Relaxed structures from a DFT study of Cl substituting for Cu at the coincidence interface of Al-terminated θ-CuAl2(001) with O-terminated α-quartz SiO2(0001)

They can include metastable forms and reference structures, such as a clean host or a free molecule. Learned potentials proposed many of the starting structures, and made any amorphous part.

A periodic cell (Al60ClCu29O60Si25), relaxed in r2SCAN with the first 33 atoms held:
175
Lattice="6.0007 6.0007 0 -12.0015 6.0007 0 0.1169 0.6609 22.6178" pbc="T T T"
Al 0.619 3.66 0.053
Al -5.55 5.508 0.087
Al 3.239 3.536 0.199
Al -7.924 4.222 0.271
Cu -5.971 8.107 0.367
Cu 0.267 1.267 0.821
Al 4.254 6.035 0.824
Al -0.19 6.169 0.822
Cu -5.81 2.96 0.87
Al -7.875 6.956 1.012
Cu -3.74 4.125 1.244
Al -4.161 9.247 1.242
Si 0.973 8.276 19.82
Si -8.948 5.575 20.029
Si -3.844 6.82 20.084
Si -0.735 3.488 20.204
Si -7.188 10.127 20.227
O -0.461 8.734 20.315
O -10.153 6.341 20.795
O -2.442 6.659 20.939
O -5.091 6.608 21.023
O 2.003 7.923 21.016
O -8.457 9.69 21.11
O -2.273 10.514 21.092
O 0.512 3.317 21.195
O -2.027 3.926 21.155
Al -1.923 8.589 21.187
O -5.868 10.186 21.176
Cu -9.641 8.009 22.038
Al -5.25 11.638 22.083
Al -3.192 2.905 22.272
Al -2.028 5.475 22.258
Cu 2.129 6.307 22.436
Cu -2.009 7.803 1.076
Cu -9.869 5.684 1.427
Cu -1.136 3.575 1.752
Cu -4.2 6.748 1.777
Cu 1.94 7.028 1.802
Cu -7.137 9.669 1.954
Al -2.217 5.637 2.866
Al 0.862 4.769 2.969
Al -5.189 4.765 3.103
Al -6.128 7.663 3.142
Al -0.197 7.698 3.112
Al -0.287 1.59 3.159
Al -9.215 8.815 3.196
Al -3.182 2.826 3.261
Al 3.79 5.588 3.33
Al -8.045 5.707 3.287
Al -2.982 8.538 3.346
Al -5.023 10.475 3.398
Cu -10.164 6.68 4.116
Cu -1.088 3.719 4.247
Cu -7.061 3.696 4.259
Cu 1.831 6.716 4.259
Cu -4.116 6.657 4.375
Cu -7.127 9.648 4.435
Al 0.946 2.694 5.44
Al -2.054 1.639 5.488
Al -5.02 2.769 5.468
Al -3.079 4.687 5.509
Al -6.111 5.744 5.528
Al -0.151 5.716 5.453
Al -8.113 7.634 5.504
Al -3.156 10.569 5.497
Al -6.191 11.715 5.507
Al 2.777 4.6 5.643
Al -2.051 7.568 5.618
Al -5.098 8.674 5.636
Cu -10.091 6.6 6.631
Cu -1.079 9.676 6.611
Cu -1.051 3.664 6.692
Cu 1.896 6.695 6.696
Cu -4.085 6.677 6.853
Cu -7.176 9.66 6.882
Al -0.101 1.516 7.724
Al -3.13 2.771 7.699
Al -7.925 5.817 7.662
Al -0.165 7.556 7.767
Al -4.981 4.643 7.939
Al 0.822 4.808 7.922
Al -5.103 10.56 7.889
Al -2.128 5.541 8.045
Al 3.902 5.786 7.954
Al -9.297 8.692 8.019
Al -3.112 8.684 7.971
Al -6.059 7.735 8.099
Cu -0.995 9.583 8.906
Cu -10.091 6.46 9.072
Cu 1.978 6.902 9.211
Cu -7.236 9.739 9.424
Cu -4.071 6.752 9.469
Cl -1.059 2.775 9.98
Al -8.676 4.74 10.046
Al -7.998 7.325 10.063
Al -6.056 5.431 10.284
Al 0.425 8.541 10.45
Al 0.959 4.244 10.517
Al -2.187 8.057 10.519
Al -5.601 11.183 10.593
Al 3.451 5.533 10.74
Al -1.958 5.443 10.833
Al -5.612 8.211 10.883
Al 1.542 1.833 11.025
Al -2.948 2.263 10.965
O -5.527 4.114 11.609
O -2.572 9.648 11.564
O -2.918 4.026 11.735
O -0.374 5.049 11.704
O 2.037 5.176 11.846
O -8.831 7.604 11.805
O -5.047 9.817 11.761
O -11.566 6.588 11.875
O 3.861 6.97 12.026
O -6.309 7.695 12.449
Si -4.28 4.278 12.642
Si -3.721 9.669 12.718
Si 0.76 5.46 12.826
Si -0.777 0.872 12.939
Si -7.779 7.911 13.017
O -4.289 5.761 13.228
O 0.49 6.925 13.452
O -3.569 8.287 13.524
O -8.064 9.422 13.548
O -0.547 2.27 13.671
O -3.65 10.931 13.692
O -4.277 3.177 13.823
O 0.892 4.412 14.044
O 5.197 5.666 13.99
O -8.066 6.937 14.272
Si -3.856 6.894 14.287
Si 1.032 7.942 14.614
Si -7.411 10.342 14.697
Si 0.024 3.281 14.8
Si -8.818 5.66 14.878
O -2.505 6.352 14.996
O -7.741 4.603 15.426
O -5.015 7.13 15.373
O -6.25 9.498 15.444
O -1.236 4.016 15.461
O 2.125 7.125 15.465
O -0.137 8.526 15.565
O 3.485 4.827 15.75
O 0.924 2.475 15.85
O -9.859 6.13 16.011
Si -2.037 5.259 16.103
Si -5.72 8.237 16.313
Si -0.92 9.656 16.435
Si 2.66 5.99 16.502
O -3.329 4.559 16.759
Si -10.515 7.342 16.864
O -1.083 6.056 17.127
O -6.914 7.458 17.071
O 1.416 5.215 17.196
O -5.886 4.569 17.273
O -4.62 8.818 17.339
O -1.992 8.959 17.439
O 3.629 6.777 17.515
O 0.262 0.733 17.716
O -9.38 8.007 17.815
Si -4.415 4.647 17.944
Si 0.17 5.732 18.106
Si -3.373 9.236 18.237
Si -7.854 7.806 18.349
Si 4.872 6.815 18.549
O -4.076 6.053 18.685
O -3.476 10.761 18.723
O 0.75 7.03 18.819
O -4.263 3.441 18.976
O -7.146 9.113 18.962
O -0.384 4.648 19.141
O -1.16 2.185 19.377
O -7.859 6.634 19.464
O 4.696 5.61 19.584
O -3.401 8.386 19.661

A slab (Al60ClCu29O60Si25, net moment 1.7 μB), relaxed in r2SCAN with the first 33 atoms held:
175
Lattice="6.0007 6.0007 0 -12.0015 6.0007 0 0 0 34.44" pbc="T T F"
Si 0.973 8.276 14.96
Si -8.948 5.575 15.169
Si -3.844 6.82 15.224
Si -0.735 3.488 15.343
Si -7.188 10.127 15.366
O -0.461 8.734 15.455
O -10.153 6.341 15.935
O -2.442 6.659 16.078
O 3.544 3.689 16.25
O -8.274 4.513 16.232
O -5.091 6.608 16.162
O 2.003 7.923 16.155
O 0.512 3.317 16.334
O -2.027 3.926 16.295
Al -1.923 8.589 16.326
O -5.868 10.186 16.315
Al -11.251 5.637 17.222
Cu -9.641 8.009 17.177
Al -3.192 2.905 17.411
Al -2.028 5.475 17.397
Cu 2.129 6.307 17.576
Al 0.736 4.32 17.81
Al -5.433 6.169 17.845
Al 3.356 4.197 17.956
Al -7.807 4.883 18.028
Cu -5.854 8.768 18.124
Cu 0.384 1.928 18.578
Cu -5.693 3.621 18.627
Al 4.371 6.695 18.581
Al -0.073 6.829 18.58
Al -7.758 7.617 18.769
Cu -3.624 4.786 19.001
Al -4.044 9.908 18.999
O -8.61 7.805 6.536
O -3.5 9.713 6.497
O -0.252 0.68 6.573
O -3.268 3.975 6.567
O 1.542 5.708 6.67
O -10.897 6.512 7.409
O -6.266 7.834 7.606
O -2.168 4.13 7.739
O 2.669 5.837 7.817
Si -4.073 9.255 7.903
Si -7.907 7.772 7.985
Si -3.747 4.034 8.112
O -5.751 9.106 8.076
Si -0.335 0.58 8.184
Si 1.14 5.428 8.212
O -3.458 7.807 8.33
O -4.452 5.333 8.736
O -4.337 2.752 8.846
O 0.856 3.971 8.789
O -8.237 6.425 8.814
O 5.202 5.309 8.994
O -8.239 9.004 8.991
O -0.683 1.852 9.092
O 0.29 6.521 9.051
O -3.818 10.298 9.142
Si -3.896 6.706 9.4
Si -0.028 3.116 9.833
Si -7.514 10.155 9.839
Si -8.951 5.44 9.856
Si 0.897 7.784 9.876
O -2.597 6.332 10.292
O -1.212 4.041 10.4
O -5.059 7.266 10.375
O -0.262 8.589 10.649
O -7.793 4.751 10.749
O 3.323 4.899 10.69
O -9.932 6.254 10.874
O 1.947 7.184 10.944
O -6.46 9.519 10.898
O 0.881 2.594 11.069
Si -1.937 5.209 11.223
Si -5.687 8.237 11.476
Si -6.907 3.726 11.587
Si 2.693 5.965 11.697
Si -10.466 7.375 11.901
O -3.102 4.442 12.048
O -0.881 5.972 12.179
O -5.736 4.554 12.345
O -6.722 7.332 12.34
O -4.51 8.784 12.451
O 1.608 5.115 12.575
O 3.806 6.693 12.606
O -1.876 9.016 12.703
O -9.251 7.949 12.827
O 0.416 0.742 12.904
Si -4.311 4.619 13.085
Si 0.268 5.689 13.272
Si -3.317 9.239 13.383
Si -7.78 7.762 13.474
Si -1.005 0.797 13.672
O -4.025 6.044 13.836
O -9.487 4.76 13.883
O 0.761 7.033 13.978
O -7.145 9.104 14.12
O -4.252 3.467 14.193
O -0.402 4.702 14.352
O -1.113 2.176 14.515
O -7.862 6.651 14.662
O 4.767 5.63 14.764
O -3.392 8.396 14.838
Cu -1.886 8.477 18.864
Cu -9.747 6.341 19.181
Cu -1.028 4.275 19.521
Cu -4.089 7.4 19.544
Cu 2.045 7.711 19.58
Cu -7.032 10.349 19.7
Al -2.109 6.317 20.629
Al 0.947 5.444 20.759
Al -6.021 8.333 20.848
Al -0.159 2.305 20.914
Al 2.86 3.496 20.941
Al -5.135 5.413 20.858
Al -0.103 8.412 20.872
Al -3.091 3.527 21.039
Al 3.922 6.307 21.074
Al -7.963 6.381 21.078
Al -2.876 9.224 21.11
Al -4.897 11.175 21.153
Cu -10.076 7.376 21.948
Cu -1.005 4.399 22.033
Cu 1.935 7.418 22.019
Cu -7.003 4.377 22.109
Cu -4.041 7.321 22.094
Cu -7.02 10.312 22.119
Al -0.056 6.399 23.223
Al -0.087 0.411 23.289
Al -1.958 2.327 23.267
Al 1.01 3.362 23.261
Al -4.991 3.46 23.282
Al -9.076 5.314 23.347
Al -3.02 5.327 23.263
Al 2.867 5.279 23.317
Al -6.083 6.407 23.327
Al -8.049 8.28 23.275
Al -4.978 9.372 23.332
Al -1.935 8.277 23.377
Cu 1.987 7.399 24.398
Cu -0.985 4.343 24.476
Cu -7.05 4.363 24.545
Cu -10.057 7.325 24.52
Cu -4.011 7.32 24.496
Cu -7.078 10.296 24.487
Al -3.038 3.448 25.61
Al 1.044 5.386 25.579
Al 4.06 6.416 25.569
Al -6.109 8.236 25.614
Al -0.058 8.301 25.622
Al -5.036 11.278 25.607
Al 0.06 2.335 25.739
Al 2.847 3.317 25.71
Al -5.016 5.289 25.678
Al -1.947 6.361 25.665
Al -3.128 9.371 25.684
Al -8.1 6.39 25.772
Cu 2.042 7.464 26.825
Cu -7.145 10.284 26.893
Cu -7.144 4.345 27.01
Cu -0.963 4.36 26.986
Cu -4.021 7.306 26.959
Al -1.788 2.208 27.817
Al -0.059 0.198 27.924
Al -5.059 3.403 27.946
Al -9.458 5.039 27.86
Al -3.147 5.167 27.892
Al -6.146 6.427 27.919
Al -1.825 8.121 27.854
Al 1.224 3.79 27.958
Al 3.083 5.625 28.009
Al 0.153 6.387 27.994
Al -7.989 8.264 27.976
Al -5.285 9.152 28.061
Cl 2.297 2.376 29.593

A slab (Al60ClCu29O60Si25, net moment 1.7 μB), relaxed in r2SCAN with the first 33 atoms held:
175
Lattice="6.0007 6.0007 0 -12.0015 6.0007 0 0 0 34.44" pbc="T T F"
Si 0.973 8.276 14.96
Si -8.948 5.575 15.169
Si -3.844 6.82 15.224
Si -0.735 3.488 15.343
Si -7.188 10.127 15.366
O -0.461 8.734 15.455
O -10.153 6.341 15.935
O -2.442 6.659 16.078
O 3.544 3.689 16.25
O -8.274 4.513 16.232
O -5.091 6.608 16.162
O 2.003 7.923 16.155
O 0.512 3.317 16.334
O -2.027 3.926 16.295
Al -1.923 8.589 16.326
O -5.868 10.186 16.315
Al -11.251 5.637 17.222
Cu -9.641 8.009 17.177
Al -3.192 2.905 17.411
Al -2.028 5.475 17.397
Cu 2.129 6.307 17.576
Al 0.736 4.32 17.81
Al -5.433 6.169 17.845
Al 3.356 4.197 17.956
Al -7.807 4.883 18.028
Cu -5.854 8.768 18.124
Cu 0.384 1.928 18.578
Cu -5.693 3.621 18.627
Al 4.371 6.695 18.581
Al -0.073 6.829 18.58
Al -7.758 7.617 18.769
Cu -3.624 4.786 19.001
Al -4.044 9.908 18.999
O -8.611 7.803 6.537
O -3.501 9.714 6.498
O -0.252 0.681 6.575
O -3.267 3.976 6.568
O 1.547 5.707 6.673
O -10.898 6.513 7.411
O -6.267 7.834 7.605
O -2.167 4.13 7.74
O 2.671 5.836 7.822
Si -4.074 9.255 7.903
Si -7.908 7.771 7.986
Si -3.747 4.034 8.112
O -5.751 9.106 8.077
Si -0.336 0.58 8.186
Si 1.142 5.427 8.214
O -3.459 7.807 8.33
O -4.452 5.333 8.737
O -4.337 2.751 8.845
O 0.857 3.969 8.79
O -8.237 6.425 8.815
O 5.203 5.308 8.996
O -8.24 9.003 8.991
O -0.683 1.851 9.095
O 0.291 6.52 9.052
O -3.819 10.298 9.143
Si -3.895 6.706 9.4
Si -0.029 3.116 9.835
Si -7.515 10.154 9.839
Si -8.952 5.44 9.856
Si 0.897 7.783 9.876
O -2.596 6.333 10.292
O -1.212 4.042 10.4
O -5.058 7.266 10.375
O -0.262 8.589 10.648
O 3.322 4.899 10.69
O -7.794 4.75 10.75
O -9.932 6.255 10.874
O 1.948 7.184 10.944
O -6.462 9.518 10.898
O 0.881 2.594 11.07
Si -1.937 5.21 11.223
Si -5.687 8.237 11.477
Si -6.907 3.726 11.587
Si 2.693 5.965 11.697
Si -10.466 7.375 11.902
O -3.102 4.443 12.048
O -0.88 5.972 12.179
O -5.736 4.554 12.345
O -6.722 7.331 12.341
O -4.51 8.784 12.451
O 1.609 5.116 12.575
O 3.807 6.692 12.605
O -1.876 9.015 12.703
O -9.251 7.949 12.828
O 0.416 0.742 12.904
Si -4.311 4.619 13.085
Si 0.268 5.689 13.272
Si -3.316 9.238 13.383
Si -7.78 7.762 13.474
Si -1.004 0.797 13.672
O -4.025 6.044 13.836
O -9.486 4.76 13.883
O 0.761 7.034 13.977
O -7.145 9.104 14.12
O -4.252 3.467 14.193
O -0.402 4.702 14.353
O -1.113 2.177 14.514
O -7.862 6.651 14.662
O 4.766 5.63 14.764
O -3.392 8.396 14.838
Cu -1.884 8.472 18.874
Cu -9.758 6.352 19.208
Cu -1.046 4.276 19.494
Cu -4.093 7.398 19.549
Cu 2.027 7.7 19.586
Cu -7.026 10.348 19.696
Al -2.127 6.322 20.625
Al 0.946 5.455 20.747
Al -0.233 2.281 20.871
Al 2.861 3.522 20.906
Al -5.13 5.43 20.883
Al -6.019 8.325 20.862
Al -0.108 8.424 20.88
Al -3.119 3.515 21.029
Al -7.944 6.341 21.061
Al 3.871 6.291 21.063
Al -2.865 9.206 21.12
Al -4.886 11.127 21.155
Cu -10.091 7.374 21.814
Cu -1.026 4.412 21.968
Cu -6.992 4.371 22.149
Cu -4.045 7.329 22.136
Cu 1.901 7.417 22.051
Cu -7.015 10.309 22.12
Al 1.023 3.397 23.114
Al -0.115 0.405 23.22
Al -2.01 2.328 23.239
Al -0.098 6.43 23.216
Al -8.012 8.276 23.203
Al -4.98 3.455 23.327
Al -9.073 5.26 23.317
Al -3.057 5.349 23.256
Al 2.893 5.278 23.324
Al -6.046 6.398 23.393
Al -4.99 9.342 23.373
Al -1.988 8.321 23.464
Cu -10.065 7.347 24.306
Cu -0.993 4.348 24.352
Cu 1.981 7.364 24.464
Cu -7.031 10.307 24.508
Cu -7.006 4.364 24.609
Cu -4.021 7.358 24.619
Al -0.082 2.271 25.49
Al 1.051 5.281 25.542
Al 2.909 3.332 25.558
Al -3.077 3.481 25.576
Al -8.047 6.415 25.588
Al -1.903 6.385 25.572
Al 4.019 6.375 25.637
Al -4.988 11.308 25.565
Al -0.002 8.329 25.721
Al -5.006 5.446 25.83
Al -6.049 8.283 25.799
Al -3.095 9.368 25.833
Cu -0.965 4.292 26.766
Cu -10.093 7.316 26.77
Cu 2.025 7.371 26.941
Cu -7.061 10.324 26.964
Cu -6.994 4.305 27.101
Al -1.877 2.293 27.829
Al 2.802 5.181 27.823
Al -1.735 7.989 27.845
Al -0.057 0.378 27.896
Al 0.957 3.289 27.859
Al -4.712 3.615 27.893
Al -2.805 5.401 27.934
Al -9.087 5.396 27.965
Al 0.128 6.128 27.98
Al -6.449 6.54 28.005
Al -8.271 8.389 27.965
Al -4.967 9.625 28.032
Cl -5.017 7.821 29.546

A slab (Al60ClCu29O60Si25, net moment 1.7 μB), relaxed in r2SCAN with the first 33 atoms held:
175
Lattice="6.0007 6.0007 0 -12.0015 6.0007 0 0 0 34.44" pbc="T T F"
Si 0.973 8.276 14.96
Si -8.948 5.575 15.169
Si -3.844 6.82 15.224
Si -0.735 3.488 15.343
Si -7.188 10.127 15.366
O -0.461 8.734 15.455
O -10.153 6.341 15.935
O -2.442 6.659 16.078
O 3.544 3.689 16.25
O -8.274 4.513 16.232
O -5.091 6.608 16.162
O 2.003 7.923 16.155
O 0.512 3.317 16.334
O -2.027 3.926 16.295
Al -1.923 8.589 16.326
O -5.868 10.186 16.315
Al -11.251 5.637 17.222
Cu -9.641 8.009 17.177
Al -3.192 2.905 17.411
Al -2.028 5.475 17.397
Cu 2.129 6.307 17.576
Al 0.736 4.32 17.81
Al -5.433 6.169 17.845
Al 3.356 4.197 17.956
Al -7.807 4.883 18.028
Cu -5.854 8.768 18.124
Cu 0.384 1.928 18.578
Cu -5.693 3.621 18.627
Al 4.371 6.695 18.581
Al -0.073 6.829 18.58
Al -7.758 7.617 18.769
Cu -3.624 4.786 19.001
Al -4.044 9.908 18.999
O -8.613 7.802 6.536
O -3.509 9.715 6.497
O -0.249 0.693 6.577
O -3.26 3.977 6.57
O 1.539 5.708 6.676
O -10.897 6.522 7.416
O -6.27 7.83 7.605
O -2.168 4.123 7.751
O 2.665 5.834 7.822
Si -4.078 9.253 7.903
Si -7.911 7.769 7.985
Si -3.751 4.032 8.111
O -5.755 9.101 8.079
Si -0.338 0.581 8.187
Si 1.137 5.422 8.216
O -3.461 7.805 8.327
O -4.454 5.331 8.737
O -4.355 2.748 8.832
O 0.852 3.963 8.786
O -8.241 6.421 8.812
O 5.199 5.303 8.985
O -8.242 8.999 8.993
O -0.689 1.846 9.104
O 0.287 6.512 9.06
O -3.822 10.295 9.143
Si -3.897 6.705 9.399
Si -0.03 3.113 9.837
Si -7.515 10.153 9.836
Si -8.954 5.437 9.856
Si 0.894 7.781 9.874
O -2.596 6.331 10.289
O -1.209 4.041 10.407
O -5.058 7.266 10.375
O -7.794 4.747 10.746
O 3.325 4.901 10.688
O -0.261 8.585 10.653
O -9.931 6.251 10.877
O 1.956 7.191 10.936
O -6.46 9.52 10.895
O 0.884 2.592 11.069
Si -1.939 5.21 11.224
Si -5.688 8.238 11.475
Si -6.908 3.724 11.588
Si 2.693 5.968 11.693
Si -10.465 7.373 11.902
O -3.106 4.443 12.046
O -0.887 5.976 12.183
O -5.739 4.554 12.346
O -6.723 7.332 12.339
O -4.511 8.785 12.451
O 1.604 5.121 12.565
O 3.805 6.694 12.606
O -1.878 9.015 12.703
O -9.252 7.947 12.829
O 0.415 0.742 12.904
Si -4.313 4.619 13.085
Si 0.266 5.69 13.27
Si -3.318 9.239 13.383
Si -7.78 7.762 13.474
Si -1.006 0.797 13.672
O -4.026 6.044 13.836
O -9.487 4.76 13.883
O 0.762 7.033 13.978
O -7.144 9.104 14.12
O -4.252 3.467 14.192
O -0.399 4.699 14.35
O -1.114 2.176 14.516
O -7.861 6.65 14.662
O 4.765 5.63 14.764
O -3.393 8.396 14.838
Cu -1.89 8.468 18.865
Cu -9.757 6.348 19.194
Cu -1.035 4.281 19.512
Cu -4.096 7.4 19.554
Cu 2.039 7.708 19.582
Cu -7.022 10.353 19.703
Al -2.126 6.313 20.637
Al 0.946 5.447 20.759
Al -0.184 2.304 20.896
Al 2.871 3.523 20.925
Al -5.127 5.421 20.87
Al -6.027 8.329 20.869
Al -0.11 8.398 20.871
Al -3.105 3.52 21.04
Al -7.959 6.348 21.054
Al 3.899 6.298 21.073
Al -2.878 9.204 21.116
Al -4.885 11.144 21.159
Cu -10.072 7.383 21.876
Cu -1.023 4.404 22.015
Cu 1.919 7.41 22.035
Cu -6.998 4.362 22.099
Cu -4.049 7.321 22.13
Cu -7.008 10.324 22.143
Al 1.008 3.411 23.183
Al -0.073 6.399 23.234
Al -8.008 8.297 23.231
Al -0.091 0.414 23.261
Al -1.988 2.326 23.253
Al -4.984 3.44 23.292
Al -9.085 5.283 23.314
Al -3.049 5.345 23.282
Al 2.909 5.265 23.338
Al -6.076 6.399 23.341
Al -1.997 8.253 23.424
Al -4.987 9.341 23.38
Cu -1.04 4.363 24.442
Cu 1.99 7.334 24.433
Cu -10.043 7.382 24.373
Cu -7.065 4.326 24.512
Cu -7.008 10.303 24.549
Cu -4.052 7.317 24.598
Al -0.077 2.309 25.57
Al -3.102 3.375 25.593
Al 2.922 3.408 25.628
Al -5.021 5.259 25.645
Al 0.979 5.304 25.608
Al -7.966 6.44 25.584
Al -0.082 8.241 25.584
Al -4.97 11.376 25.597
Al 4.027 6.368 25.661
Al -3.143 9.347 25.745
Al -2.068 6.371 25.759
Al -5.94 8.319 25.855
Cu -10.009 7.435 26.833
Cu -7.138 4.267 26.925
Cu -1.11 4.333 26.918
Cu 1.982 7.315 26.898
Cu -6.988 10.362 27.032
Al -1.896 2.199 27.841
Al -3.383 4.982 27.84
Al 0.936 3.408 27.905
Al 2.826 5.202 27.882
Al -6.137 6.251 27.907
Al -0.077 6.364 27.917
Al -7.889 8.242 27.876
Al 0.047 0.435 27.952
Al -5.242 3.144 28.041
Al -8.921 5.621 28.035
Al -1.931 8.21 27.983
Al -4.774 9.822 28.003
Cl -3.672 8.312 29.569

A slab (Al60ClCu29O60Si25, net moment 1.7 μB), relaxed in r2SCAN with the first 33 atoms held:
175
Lattice="6.0007 6.0007 0 -12.0015 6.0007 0 0 0 34.44" pbc="T T F"
Si 0.973 8.276 14.96
Si -8.948 5.575 15.169
Si -3.844 6.82 15.224
Si -0.735 3.488 15.343
Si -7.188 10.127 15.366
O -0.461 8.734 15.455
O -10.153 6.341 15.935
O -2.442 6.659 16.078
O 3.544 3.689 16.25
O -8.274 4.513 16.232
O -5.091 6.608 16.162
O 2.003 7.923 16.155
O 0.512 3.317 16.334
O -2.027 3.926 16.295
Al -1.923 8.589 16.326
O -5.868 10.186 16.315
Al -11.251 5.637 17.222
Cu -9.641 8.009 17.177
Al -3.192 2.905 17.411
Al -2.028 5.475 17.397
Cu 2.129 6.307 17.576
Al 0.736 4.32 17.81
Al -5.433 6.169 17.845
Al 3.356 4.197 17.956
Al -7.807 4.883 18.028
Cu -5.854 8.768 18.124
Cu 0.384 1.928 18.578
Cu -5.693 3.621 18.627
Al 4.371 6.695 18.581
Al -0.073 6.829 18.58
Al -7.758 7.617 18.769
Cu -3.624 4.786 19.001
Al -4.044 9.908 18.999
O -8.614 7.803 6.535
O -3.51 9.715 6.497
O -0.247 0.697 6.578
O -3.261 3.979 6.571
O 1.529 5.71 6.672
O -10.896 6.525 7.42
O -6.271 7.829 7.606
O -2.169 4.122 7.753
O 2.66 5.833 7.815
Si -4.08 9.252 7.903
Si -7.913 7.768 7.985
Si -3.753 4.03 8.112
O -5.757 9.1 8.079
Si -0.339 0.582 8.188
Si 1.133 5.421 8.213
O -3.463 7.804 8.326
O -4.455 5.329 8.74
O -4.356 2.746 8.831
O 0.849 3.961 8.783
O -8.243 6.419 8.81
O 5.194 5.302 8.982
O -8.243 8.997 8.995
O -0.691 1.844 9.108
O 0.284 6.511 9.06
O -3.825 10.294 9.143
Si -3.898 6.704 9.399
Si -0.03 3.113 9.837
Si -7.517 10.152 9.836
Si -8.955 5.436 9.855
Si 0.893 7.78 9.873
O -2.597 6.331 10.289
O -1.208 4.042 10.408
O -5.058 7.266 10.375
O -7.795 4.746 10.746
O 3.324 4.9 10.688
O -0.262 8.585 10.652
O -9.932 6.25 10.877
O 1.954 7.189 10.935
O -6.46 9.52 10.895
O 0.888 2.594 11.067
Si -1.939 5.211 11.224
Si -5.688 8.238 11.475
Si -6.908 3.724 11.587
Si 2.692 5.967 11.693
Si -10.465 7.373 11.901
O -3.106 4.444 12.046
O -0.888 5.978 12.183
O -5.739 4.555 12.344
O -6.724 7.333 12.339
O -4.512 8.785 12.451
O 1.602 5.12 12.565
O 3.802 6.693 12.607
O -1.878 9.016 12.703
O -9.252 7.946 12.83
O 0.413 0.743 12.901
Si -4.313 4.619 13.085
Si 0.266 5.691 13.27
Si -3.318 9.239 13.384
Si -7.78 7.762 13.474
Si -1.007 0.797 13.672
O -4.025 6.044 13.836
O -9.488 4.761 13.883
O 0.762 7.032 13.979
O -7.144 9.103 14.121
O -4.253 3.467 14.191
O -0.401 4.7 14.35
O -1.114 2.176 14.516
O -7.861 6.649 14.662
O 4.767 5.629 14.763
O -3.393 8.397 14.838
Cu -1.885 8.474 18.872
Cu -9.753 6.344 19.195
Cu -1.035 4.261 19.503
Cu -4.088 7.405 19.532
Cu 2.036 7.702 19.581
Cu -7.032 10.345 19.717
Al -2.113 6.329 20.613
Al 0.979 5.432 20.733
Al -0.172 2.276 20.898
Al -5.12 5.424 20.864
Al -6.009 8.347 20.855
Al -0.107 8.392 20.887
Al -3.109 3.509 21.029
Al 2.884 3.483 20.956
Al 3.92 6.279 21.087
Al -7.963 6.381 21.079
Al -2.884 9.244 21.111
Al -4.918 11.16 21.153
Cu -10.081 7.357 21.919
Cu -1.006 4.399 21.963
Cu 1.941 7.395 22.035
Cu -6.987 4.381 22.108
Cu -4.045 7.336 22.091
Cu -7.012 10.303 22.168
Al -1.965 2.299 23.235
Al 1.037 3.384 23.183
Al -3.052 5.341 23.205
Al -0.06 6.416 23.183
Al -0.079 0.37 23.328
Al -4.971 3.422 23.29
Al -9.077 5.284 23.335
Al -6.078 6.425 23.327
Al -8.036 8.3 23.296
Al 2.921 5.262 23.365
Al -1.945 8.289 23.366
Al -5.002 9.369 23.372
Cu -1.011 4.379 24.336
Cu 1.995 7.346 24.449
Cu -6.994 4.363 24.534
Cu -10.055 7.325 24.452
Cu -4.032 7.345 24.5
Cu -7.038 10.332 24.616
Al -0.065 2.351 25.521
Al -3.013 3.379 25.566
Al 1.038 5.292 25.555
Al -7.984 6.443 25.622
Al -1.924 6.396 25.561
Al 2.914 3.363 25.69
Al -4.925 5.272 25.666
Al 4.028 6.381 25.69
Al -0.021 8.291 25.658
Al -3.043 9.415 25.652
Al -6.059 8.403 25.805
Al -5.071 11.267 25.79
Cu -0.969 4.373 26.756
Cu -10.142 7.281 26.924
Cu -3.98 7.286 26.937
Cu 2.04 7.304 26.934
Cu -6.961 4.329 26.989
Al -0.282 0.758 27.927
Al -4.815 3.436 27.865
Al 0.94 3.352 27.941
Al 2.824 5.156 27.933
Al -2.945 5.284 27.876
Al 0.031 6.286 27.936
Al -6.157 6.51 27.862
Al -1.832 8.144 27.861
Al -8.125 8.2 27.933
Al -2.099 2.602 27.996
Al -8.98 5.389 27.977
Al -4.588 9.382 27.957
Cl 4.704 5.287 29.468
